Relaxed structures: P-3m1 HfTe2(0001) on I4/mmm WSi2(110)

4 cells of HfTe2(0001) on 3 of WSi2(110), with [2-1-10] along [001]; the film is strained by −1.0% and −1.7% in the plane and +1.2% along its normal. The learned potential PET-MAD placed the film on the substrate, for up to three pairs of terminations. DFT then relaxed up to 6 Å on each side of the interface, with the rest of the substrate held and the rest of the film rigid, and the same atoms of each slab alone.

The interface (8 Hf, 36 Si, 16 Te and 18 W atoms), relaxed in r2SCAN+rVV10:
78
Lattice="-6.7392 3.917 0 -0.0454 -7.834 0 0 0 38.4" pbc="T T F"
Si -1.142 -7.191 6.961
Si -5.687 -4.552 6.961
Si -1.179 -4.552 6.961
Si -3.374 -3.274 6.961
Si -3.411 -0.635 6.961
Si -5.605 0.643 6.961
W -3.412 -5.875 7.12
W -5.643 -1.958 7.12
W -1.135 -1.958 7.12
Si -2.292 -6.527 9.244
Si -4.537 -5.221 9.243
Si -4.523 -2.61 9.244
Si -0.015 -2.61 9.244
Si -6.768 -1.304 9.243
Si -2.26 -1.304 9.243
W -6.783 -3.915 9.318
W -2.275 -3.915 9.318
W -4.507 0.002 9.318
Si -1.162 -4.565 11.522
Si -3.392 -3.269 11.522
W -5.646 -1.958 11.522
W -1.138 -1.958 11.522
Si -3.393 -0.648 11.522
Si -5.623 0.648 11.522
Si -1.115 0.648 11.522
W -3.37 1.958 11.522
Si -5.624 3.269 11.522
Si -2.297 -6.523 13.786
Si -4.537 -5.223 13.782
W -2.278 -3.917 13.782
Si -4.528 -2.609 13.788
Si -0.023 -2.61 13.785
Si -6.764 -1.31 13.799
Si -2.262 -1.308 13.782
W -4.51 0 13.78
W -0.003 0.001 13.78
W -3.418 -5.864 16.018
W -5.645 -1.961 16.036
W -1.152 -1.962 16.018
Si -1.154 -4.571 16.085
Si -3.409 -3.261 16.083
Si -3.4 -0.649 16.075
Si -1.12 0.644 16.074
Si -5.622 0.653 16.07
Si -5.627 3.271 16.072
Si -4.503 -5.159 18.304
W -2.227 -3.946 18.258
Si -0.039 -2.61 18.263
Si -2.297 -1.365 18.305
W -0.056 -0.039 18.26
W -4.514 0.064 18.259
Si -2.27 1.316 18.273
Si -6.705 -1.345 18.355
Si -4.577 -2.586 18.522
Te -1.264 -4.48 21.03
Te -0.94 -0.565 21.026
Te -4.509 1.122 21.027
Te -4.485 -2.63 21.25
Hf -0.04 -6.439 22.903
Hf -3.428 -4.667 22.899
Hf -3.255 -0.675 22.878
Hf -6.733 1.297 22.866
Te -2.244 -2.667 24.61
Te -5.576 -0.635 24.613
Te -5.629 3.26 24.609
Te -2.221 1.281 24.663
Te -1.137 -4.592 27.859
Te -4.506 -2.633 27.859
Te -1.114 -0.675 27.859
Te -4.484 1.284 27.859
Hf -3.39 -4.6 29.631
Hf -6.76 -2.641 29.631
Hf -3.367 -0.683 29.631
Hf -6.737 1.276 29.631
Te -2.255 -2.639 31.408
Te -5.625 -0.68 31.408
Te -2.232 1.278 31.408
Te -5.602 3.237 31.408

The strained slab of P-3m1 HfTe2(0001) alone (8 Hf and 16 Te atoms), relaxed in r2SCAN+rVV10:
24
Lattice="-6.7392 3.917 0 -0.0454 -7.834 0 0 0 24" pbc="T T F"
Te -1.165 -4.572 6.798
Te -4.535 -2.613 6.798
Te -1.142 -0.655 6.798
Te -4.512 1.304 6.798
Hf -0.047 -6.539 8.575
Hf -3.417 -4.58 8.575
Hf -0.025 -2.622 8.575
Hf -3.394 -0.663 8.575
Te -2.281 -2.617 10.345
Te -5.651 -0.659 10.345
Te -2.259 1.3 10.345
Te -5.628 3.258 10.345
Te -1.162 -4.585 13.653
Te -4.531 -2.626 13.653
Te -1.139 -0.668 13.653
Te -4.509 1.29 13.653
Hf -0.045 -6.551 15.426
Hf -3.415 -4.593 15.426
Hf -0.023 -2.634 15.426
Hf -3.393 -0.676 15.426
Te -2.28 -2.632 17.202
Te -5.65 -0.673 17.202
Te -2.258 1.285 17.202
Te -5.627 3.243 17.202
